Relaxed surfaces of TaIr3 (Pm-3m)

Miller indices refer to the conventional cell with roughly a = 3.9 Å. A slab's termination, or an adsorbate's site, needn't be the most stable one. Unless it was free, the lattice is the bulk crystal's, which may come from another functional.

A (111) slab (12 Ir and 4 Ta atoms), relaxed in r2SCAN:
16
Lattice="5.5127 0 0 2.7564 4.7742 0 0 0 21.6517" pbc="T T F"
Ir 4.157 2.4 7.504
Ir 6.868 2.4 7.504
Ir 5.513 4.748 7.504
Ta 0 0 7.553
Ta 5.513 3.183 9.602
Ir 1.372 0.792 9.71
Ir 4.141 0.792 9.71
Ir 2.756 3.19 9.71
Ir 5.513 1.584 11.941
Ir 4.128 3.982 11.941
Ir 6.898 3.982 11.941
Ta 2.756 1.591 12.05
Ta 0 0 14.099
Ir 2.756 0.026 14.147
Ir 1.401 2.374 14.147
Ir 4.112 2.374 14.147

A (111) slab with H2O added as an adsorbate (2 H, 36 Ir, 1 O and 12 Ta atoms), relaxed in r2SCAN with the first 24 atoms held:
51
Lattice="8.2691 4.7742 0 0 9.5483 0 0 0 21.6517" pbc="T T F"
Ta 0 0 6.303
Ir 1.356 2.4 6.254
Ir 4.157 2.4 6.254
Ir 0 4.748 6.254
Ir 5.513 4.748 6.254
Ta 2.756 4.774 6.303
Ir 1.401 7.174 6.254
Ir 4.112 7.174 6.254
Ir 6.913 7.174 6.254
Ir 2.756 9.522 6.254
Ta 5.513 9.548 6.303
Ir 6.868 11.948 6.254
Ta 0 3.183 8.352
Ta 5.513 3.183 8.352
Ta 2.756 7.957 8.352
Ir 1.372 0.792 8.46
Ir 2.756 3.19 8.46
Ir 1.385 5.566 8.46
Ir 4.128 5.566 8.46
Ir 6.898 5.566 8.46
Ir 0 7.965 8.46
Ir 5.513 7.965 8.46
Ir 4.141 10.34 8.46
Ir 6.884 10.34 8.46
Ir 1.381 3.981 10.69
Ir 4.131 3.98 10.688
Ir 6.906 3.987 10.702
Ir 2.757 6.361 10.69
Ir 8.268 6.352 10.699
Ir 1.366 8.758 10.699
Ir 4.138 8.754 10.69
Ir 6.887 8.756 10.69
Ir 5.512 11.136 10.688
Ta 2.755 1.59 10.792
Ta 0.001 6.367 10.791
Ta 5.514 6.365 10.791
Ta 2.757 4.778 12.846
Ta 5.516 9.547 12.846
Ta 0.001 0 12.928
Ir 1.409 2.384 12.887
Ir 4.115 2.376 12.894
Ir 0.002 4.802 12.896
Ir 5.496 4.807 12.889
Ir 1.354 7.137 12.891
Ir 4.16 7.149 12.896
Ir 6.858 7.152 12.891
Ir 2.769 9.576 12.887
Ir 6.911 11.904 12.889
O 8.16 14.258 15.182
H 7.305 5.106 15.414
H 8.116 13.316 15.415

A (111) slab with NH3 added as an adsorbate (3 H, 36 Ir, 1 N and 12 Ta atoms), relaxed in r2SCAN with the first 24 atoms held:
52
Lattice="8.2691 4.7742 0 0 9.5483 0 0 0 21.6517" pbc="T T F"
Ta 0 0 6.303
Ir 1.356 2.4 6.254
Ir 4.157 2.4 6.254
Ir 0 4.748 6.254
Ir 5.513 4.748 6.254
Ta 2.756 4.774 6.303
Ir 1.401 7.174 6.254
Ir 4.112 7.174 6.254
Ir 6.913 7.174 6.254
Ir 2.756 9.522 6.254
Ta 5.513 9.548 6.303
Ir 6.868 11.948 6.254
Ta 0 3.183 8.352
Ta 5.513 3.183 8.352
Ta 2.756 7.957 8.352
Ir 1.372 0.792 8.46
Ir 2.756 3.19 8.46
Ir 1.385 5.566 8.46
Ir 4.128 5.566 8.46
Ir 6.898 5.566 8.46
Ir 0 7.965 8.46
Ir 5.513 7.965 8.46
Ir 4.141 10.34 8.46
Ir 6.884 10.34 8.46
Ir 0 1.577 10.699
Ir 1.381 3.981 10.689
Ir 4.131 3.979 10.689
Ir 6.904 3.986 10.7
Ir 2.757 6.362 10.689
Ir 1.365 8.76 10.699
Ir 4.138 8.754 10.689
Ir 6.888 8.755 10.689
Ir 5.512 11.136 10.689
Ta 2.754 1.59 10.789
Ta 0 6.368 10.789
Ta 5.515 6.365 10.789
Ta 2.756 4.774 12.846
Ta 5.513 9.548 12.846
Ir 1.413 2.383 12.887
Ir 4.11 2.373 12.896
Ir 0 4.802 12.896
Ir 5.499 4.806 12.887
Ir 1.357 7.133 12.887
Ir 4.159 7.147 12.896
Ir 6.856 7.157 12.887
Ir 2.77 9.58 12.887
Ir 6.912 11.907 12.887
Ta 0 0 12.951
N 0.003 0.002 15.239
H 0.83 0.479 15.586
H 7.447 5.253 15.59
H 0.004 8.597 15.59

A (111) slab with NH3 added as an adsorbate (3 H, 36 Ir, 1 N and 12 Ta atoms), relaxed in r2SCAN with the first 24 atoms held:
52
Lattice="8.2691 4.7742 0 0 9.5483 0 0 0 21.6517" pbc="T T F"
Ta 0 0 6.303
Ir 1.356 2.4 6.254
Ir 4.157 2.4 6.254
Ir 0 4.748 6.254
Ir 5.513 4.748 6.254
Ta 2.756 4.774 6.303
Ir 1.401 7.174 6.254
Ir 4.112 7.174 6.254
Ir 6.913 7.174 6.254
Ir 2.756 9.522 6.254
Ta 5.513 9.548 6.303
Ir 6.868 11.948 6.254
Ta 0 3.183 8.352
Ta 5.513 3.183 8.352
Ta 2.756 7.957 8.352
Ir 1.372 0.792 8.46
Ir 2.756 3.19 8.46
Ir 1.385 5.566 8.46
Ir 4.128 5.566 8.46
Ir 6.898 5.566 8.46
Ir 0 7.965 8.46
Ir 5.513 7.965 8.46
Ir 4.141 10.34 8.46
Ir 6.884 10.34 8.46
Ir 1.378 3.979 10.684
Ir 4.123 3.966 10.707
Ir 6.891 3.978 10.693
Ir 2.766 6.35 10.692
Ir 8.266 6.359 10.686
Ir 1.371 8.753 10.686
Ir 4.135 8.753 10.684
Ir 6.882 8.768 10.692
Ir 5.497 11.136 10.707
Ta 2.756 1.591 10.834
Ta 5.512 6.364 10.798
Ta 8.268 11.14 10.799
Ta 2.75 4.805 12.821
Ta 8.257 4.767 12.837
Ta 5.536 9.527 12.82
Ir 1.36 2.372 12.892
Ir 0.01 4.8 12.905
Ir 5.521 4.826 12.902
Ir 1.355 7.149 12.897
Ir 6.869 7.148 12.897
Ir 4.162 7.157 12.905
Ir 2.734 9.541 12.893
Ir 6.94 11.917 12.902
Ir 4.17 2.408 12.983
N 4.08 2.357 15.151
H 3.232 1.887 15.45
H 4.091 3.3 15.524
H 4.884 11.415 15.527
